Relaxed structures from a DFT study of gaseous GeCl3(OtBu); name: (tert-butoxy)trichlorogermane

They can include metastable forms and fragments. An ion may have rearranged or come apart. Learned potentials proposed many of the starting structures.

The neutral form of GeCl3(OtBu) (4 C, 3 Cl, 1 Ge, 9 H and 1 O atoms, singlet), relaxed in ωB97X-D3(BJ):
18
pbc="F F F"
Ge 2.147 0.453 -0.929
Cl 4.099 0.075 -0.226
Cl 2.028 2.492 -1.504
Cl 1.806 -0.716 -2.671
C -0.995 0.842 -0.645
C -0.347 -0.114 0.356
C -0.807 0.203 1.778
C -0.634 -1.572 0.001
O 1.095 0.07 0.392
H -0.661 0.635 -1.674
H -2.089 0.721 -0.623
H -0.756 1.887 -0.4
H -0.301 -0.459 2.497
H -1.894 0.058 1.871
H -0.566 1.245 2.035
H -0.119 -2.241 0.706
H -0.29 -1.806 -1.018
H -1.716 -1.772 0.054

The cation of GeCl3(OtBu) (4 C, 3 Cl, 1 Ge, 9 H and 1 O atoms, charge +1, doublet), relaxed in ωB97X-D3(BJ):
18
pbc="F F F"
Ge 1.962 -0.096 -1.572
Cl 3.844 -0.782 -1.042
Cl 1.911 1.885 -2.217
Cl 0.91 -1.413 -2.811
C -1.067 0.824 -0.642
C -0.195 0.146 0.397
C -0.296 0.683 1.823
C -0.76 -1.483 0.529
O 1.087 -0.09 0.069
H -1.024 0.327 -1.621
H -2.111 0.848 -0.302
H -0.718 1.863 -0.758
H 0.326 0.102 2.518
H -1.34 0.686 2.163
H 0.077 1.72 1.804
H -0.118 -1.988 1.258
H -0.699 -1.908 -0.478
H -1.787 -1.324 0.882

The anion of GeCl3(OtBu) (4 C, 3 Cl, 1 Ge, 9 H and 1 O atoms, charge -1, doublet), relaxed in ωB97X-D3(BJ):
18
pbc="F F F"
Ge 1.814 0.151 -1.609
Cl 3.874 -0.55 -1.226
Cl 2.054 2.51 -1.365
Cl 0.905 -1.681 -2.85
C -1.073 0.646 -0.704
C -0.243 -0.067 0.373
C -0.247 0.764 1.662
C -0.81 -1.469 0.626
O 1.123 -0.224 0
H -1.081 0.063 -1.638
H -2.115 0.763 -0.364
H -0.661 1.646 -0.912
H 0.368 0.266 2.428
H -1.271 0.889 2.054
H 0.187 1.756 1.464
H -0.205 -1.983 1.39
H -0.764 -2.06 -0.302
H -1.856 -1.421 0.973
